Relaxed structures from a DFT study of an extra H atom in amorphous Mo2C

They can include metastable forms, forms that only their symmetry keeps from distorting, and reference structures, such as a clean host or a free molecule. Many lattices were held, and may come from another functional. Learned potentials proposed many of the starting structures, and made any amorphous part.

A cell of the glass with one added H atom (36 C, 1 H and 72 Mo atoms), relaxed in r2SCAN:
109
Lattice="10.923 0.0618 0.0791 0.0635 11.4683 -0.1022 0.0772 -0.1023 10.7533" pbc="T T T"
Mo 2.779 4.871 0.117
C 8.124 10.02 0.373
Mo 9.457 2.207 0.488
Mo 7.542 6.984 0.469
Mo 6.62 2.933 0.645
C 7.058 4.968 0.6
C 1.441 10.548 0.596
C 3.151 1.871 0.908
Mo 0.131 4.371 1.177
Mo 6.18 9.471 1.295
Mo 7.518 0.402 1.535
Mo 3.54 9.666 1.469
Mo 10.513 11.451 1.482
C 0.317 2.108 1.635
Mo 10.072 6.912 1.727
C 4.682 7.809 1.675
Mo 4.802 1.013 1.829
Mo 2.687 7.062 1.782
Mo 5.401 5.765 1.981
H 0.826 6.074 1.98
Mo 0.74 9.06 2.034
C 8.212 2.407 2.104
C 3.41 4.91 2.104
Mo 2.052 0.581 2.226
Mo 8.452 4.542 2.153
Mo 8.692 9.26 2.286
Mo 2.029 3.282 2.572
C 3.892 11.058 3.043
Mo 4.753 3.472 3.225
C 10.23 10.224 3.224
C 6.822 8.971 3.326
Mo 9.957 2.405 3.401
C 6.651 4.73 3.396
Mo 7.633 6.93 3.41
Mo 6.997 2.308 3.706
C 9.65 6.02 3.688
Mo 4.929 8.038 3.69
Mo 6.035 10.946 3.792
Mo 0.693 6.928 3.905
Mo 2.971 5.636 4.029
Mo 2.653 9.428 3.97
C 1.9 1.858 4.149
Mo 0.572 0.036 4.246
Mo 8.766 11.383 4.307
Mo 0.17 4.408 4.463
Mo 8.289 4.536 4.808
Mo 3.324 0.585 4.902
Mo 5.55 5.553 5.045
Mo 10.617 9.168 4.997
C 5.118 3.396 5.231
C 7.053 0.859 5.256
C 10.057 1.274 5.27
Mo 2.885 3.383 5.421
Mo 7.353 8.752 5.373
C 1.52 8.236 5.613
C 7.265 6.58 5.705
Mo 9.409 6.686 5.776
C 8.867 10.081 5.928
Mo 3.495 7.653 5.974
Mo 4.892 9.961 5.95
Mo 5.384 1.599 6.154
Mo 0.908 1.856 6.206
Mo 8.509 2.213 6.194
C 3.598 5.513 6.211
C 1.009 3.989 6.336
Mo 2.023 10.372 6.307
Mo 1.383 6.101 6.493
Mo 7.334 11.129 7.039
Mo 10.221 11.319 6.958
Mo 7.382 4.835 7.204
Mo 4.756 4.002 7.26
C 6.36 9.283 7.327
Mo 10.191 4.683 7.414
Mo 5.936 7.213 7.41
C 10.51 6.957 7.633
Mo 9.116 8.801 7.561
Mo 0.924 8.555 7.796
Mo 3.159 0.818 7.875
C 8.65 3.396 8.011
C 5.044 1.699 8.216
C 1.286 1.57 8.321
Mo 1.859 3.678 8.324
Mo 4.235 9.382 8.311
Mo 3.293 6.294 8.397
C 2.413 10.271 8.524
Mo 6.976 2.305 8.63
Mo 8.565 6.65 8.633
Mo 10.215 2.171 8.677
C 10.35 9.958 8.682
C 3.821 4.388 9.089
C 6.548 7.013 9.398
Mo 6.969 9.096 9.392
Mo 0.769 11.223 9.392
Mo 0.48 6.023 9.485
Mo 8.766 11.211 9.483
Mo 5.871 5.038 9.673
C 0.14 3.869 9.81
Mo 8.84 4.405 9.949
Mo 5.858 0.191 9.967
Mo 4.298 2.522 9.976
Mo 2.049 8.67 10.155
C 4.979 9.758 10.286
Mo 3.317 11.269 10.332
C 7.613 1.3 10.391
C 2.497 6.685 10.382
Mo 4.707 7.527 10.379
Mo 1.476 2.186 10.542
C 9.559 6.651 10.476
Mo 9.922 8.836 10.488

A cell of the glass with one added H atom (36 C, 1 H and 72 Mo atoms), relaxed in r2SCAN:
109
Lattice="10.9858 0.2019 0.1606 0.2023 10.9319 -0.0654 0.1575 -0.0646 11.2716" pbc="T T T"
C 1.888 0.254 0.233
Mo 10.895 1.412 0.151
C 6.749 1.663 0.27
Mo 1.283 6.652 0.332
Mo 6.144 8.911 0.39
Mo 0.909 9.514 0.353
Mo 2.962 1.914 0.596
Mo 5.619 6.068 0.942
C 9.703 3.018 0.979
Mo 5.646 3.324 1.048
Mo 0.573 3.822 1.004
Mo 9.154 9.963 1.042
Mo 8.286 4.677 1.082
Mo 8.348 7.365 1.133
C 10.495 7.976 1.157
Mo 3.525 8.069 1.389
Mo 5.424 0.542 1.596
Mo 8.382 1.49 1.579
Mo 3.278 4.762 1.803
C 10.483 0.214 2.021
C 1.355 5.568 2.108
C 4.844 9.533 2.083
Mo 2.935 10.502 2.138
C 2.221 2.969 2.246
C 7.59 9.136 2.211
C 6.667 4.622 2.323
Mo 10.312 6.309 2.55
Mo 1.006 1.333 2.745
C 4.144 6.667 2.806
Mo 0.397 8.903 2.813
Mo 5.989 7.93 2.946
Mo 9.691 3.477 3.182
Mo 3.823 2.239 3.513
C 5.525 0.936 3.632
Mo 6.684 2.77 3.593
Mo 5.075 4.98 3.626
Mo 2.134 6.895 3.621
Mo 7.516 10.78 3.577
C 8.481 1.744 3.705
Mo 1.194 4.143 3.688
Mo 7.749 5.53 3.924
Mo 8.632 8.227 3.878
C 2.552 0.619 4.212
C 10.621 7.527 4.216
Mo 4.619 10.17 4.248
Mo 9.867 0.183 4.253
C 6.935 7.371 4.768
Mo 1.828 9.774 4.76
C 4.978 3.286 4.946
C 3.23 8.385 5.081
C 10.628 3.739 5.156
C 1.687 5.529 5.15
Mo 4.8 7.138 5.171
C 8.669 9.802 5.208
Mo 0.892 1.77 5.335
Mo 10.092 5.804 5.341
Mo 8.72 2.905 5.593
Mo 5.722 1.39 5.757
Mo 3.443 4.573 5.859
Mo 6.657 9.256 5.901
C 8.231 4.983 5.97
Mo 10.383 8.634 6.03
C 10.139 1.12 6.229
H 5.035 10.516 6.189
Mo 6.325 4.193 6.291
Mo 3.152 0.808 6.368
Mo 1.903 7.119 6.385
Mo 0.911 4.189 6.626
C 2.393 2.758 6.694
Mo 7.582 6.858 6.757
Mo 8.389 0.219 6.873
C 5.572 7.776 7.033
Mo 3.775 9.046 7.112
Mo 0.799 10.47 7.108
Mo 4.075 2.985 7.919
Mo 4.902 5.929 7.89
Mo 10.488 6.785 7.948
Mo 6.962 2.273 8.004
Mo 10.104 2.26 8.018
Mo 5.37 0.105 8.075
Mo 8.758 4.612 8.051
C 3.167 7.237 8.163
Mo 8.59 8.885 8.242
C 10.753 8.957 8.302
C 10.809 4.428 8.553
Mo 1.932 5.657 8.731
Mo 6.175 8.564 8.828
Mo 2.577 0.546 8.948
C 0.577 1.044 8.949
C 8.544 1.134 8.875
Mo 1.728 8.497 8.992
Mo 1.283 3.01 9.464
Mo 10.258 10.79 9.534
Mo 6.215 4.419 9.685
C 3.262 2.42 9.75
Mo 7.561 6.644 9.979
C 8.302 4.658 10.14
C 5.737 10.334 10.094
Mo 5.241 1.691 10.184
Mo 4.312 7.038 10.176
Mo 10.3 5.414 10.331
Mo 10.232 8.044 10.308
Mo 7.666 10.875 10.278
Mo 8.493 2.592 10.428
Mo 3.655 4.381 10.524
C 8.209 8.74 10.499
C 1.43 4.787 10.585
Mo 3.811 9.968 10.579
C 2.649 8.21 10.852

A cell of the glass with one added H atom (36 C, 1 H and 72 Mo atoms), relaxed in r2SCAN:
109
Lattice="11.0357 -0.1371 0.2973 -0.1368 11.0292 0.0836 0.2984 0.0854 11.1319" pbc="T T T"
Mo 2.198 8.826 0.249
Mo 1.943 0.885 0.512
Mo 2.035 5.624 0.486
Mo 4.43 7.141 0.505
Mo 8.199 4.025 0.775
Mo 9.288 0.933 0.987
C 7.575 8.137 0.972
Mo 6.506 0.517 1.366
C 0.156 5.091 1.423
Mo 0.266 3.006 1.482
C 0.165 0.676 1.744
C 5.484 2.606 1.685
Mo 10.854 6.968 1.793
Mo 3.184 3.247 1.888
Mo 5.525 4.742 2.024
C 3.516 5.668 2.036
Mo 3.647 10.281 1.993
C 3.323 1.225 2.062
Mo 5.864 8.8 2.114
Mo 8.77 9.289 2.213
Mo 7.668 6.517 2.415
Mo 0.671 9.698 2.473
C 8.187 0.281 2.627
H 9.422 6.118 2.659
Mo 2.75 7.651 2.715
C 7.514 4.43 2.753
Mo 7.534 2.379 3.072
Mo 1.488 5.166 3.097
C 1.511 3.127 3.235
Mo 1.674 1.08 3.38
Mo 4.945 1.735 3.444
C 10.176 8.294 3.394
C 4.142 8.865 3.576
Mo 9.896 0.948 3.742
Mo 9.11 4.846 4.177
Mo 4.013 5.316 4.151
Mo 5.759 7.35 4.274
Mo 0.562 7.554 4.331
Mo 7.554 10.161 4.409
Mo 4.998 10.455 4.506
C 9.084 2.787 4.595
C 0.099 5.455 4.607
C 7.515 6.228 4.613
Mo 0.104 3.317 4.82
Mo 6.349 4.375 4.84
Mo 2.257 9.948 4.783
Mo 2.987 3.026 4.911
C 3.376 0.856 4.991
Mo 8.71 7.907 4.988
Mo 3.507 7.857 5.467
C 9.125 0.261 5.588
Mo 7.381 1.629 5.554
Mo 10.731 10.046 5.77
Mo 1.877 5.499 5.945
C 4.606 3.962 6.129
Mo 4.904 1.689 6.328
C 10.402 8.037 6.337
C 6.089 10.859 6.305
C 1.561 3.438 6.354
Mo 8.631 3.587 6.591
Mo 5.871 8.732 6.603
Mo 10.3 5.893 6.72
Mo 7.473 5.997 6.751
Mo 1.436 1.336 6.864
C 1.42 10.28 6.92
Mo 4.786 5.913 7.048
Mo 1.184 8.248 7.115
Mo 8.242 9.959 7.07
Mo 3.74 10.427 7.052
C 2.822 6.893 7.18
C 7.734 7.973 7.178
Mo 9.764 1.337 7.354
Mo 3.188 3.476 7.71
Mo 6.091 3.536 7.8
Mo 0.179 3.997 7.791
Mo 6.515 0.174 8.327
Mo 9.459 7.74 8.365
C 9.359 2.992 8.604
C 5.208 9.485 8.565
C 8.714 0.124 8.743
C 6.459 5.538 8.655
Mo 1.978 5.779 8.719
Mo 3.691 8.091 8.655
Mo 10.612 10.201 8.672
C 2.231 1.74 8.78
C 10.547 5.893 9.037
Mo 6.545 7.688 8.99
Mo 8.58 4.907 9.059
Mo 2.04 10.569 9.138
Mo 4.324 1.292 9.287
C 4.514 3.316 9.492
Mo 0.248 1.867 9.608
Mo 4.486 5.368 9.623
Mo 0.756 7.783 9.835
Mo 8.247 1.837 9.939
C 2.995 7.04 10.241
C 10.005 8.802 10.155
Mo 2.479 3.307 10.348
C 6.237 0.916 10.401
Mo 8.268 9.889 10.482
Mo 5.322 9.875 10.654
Mo 10.947 4.723 10.837
Mo 6.062 3.027 10.892
Mo 6.782 5.819 10.859
C 3.478 10.768 10.853
Mo 9.223 6.966 10.993
C 10.028 2.853 11.221
C 6.745 8.178 11.154
Mo 10.991 10.155 11.461
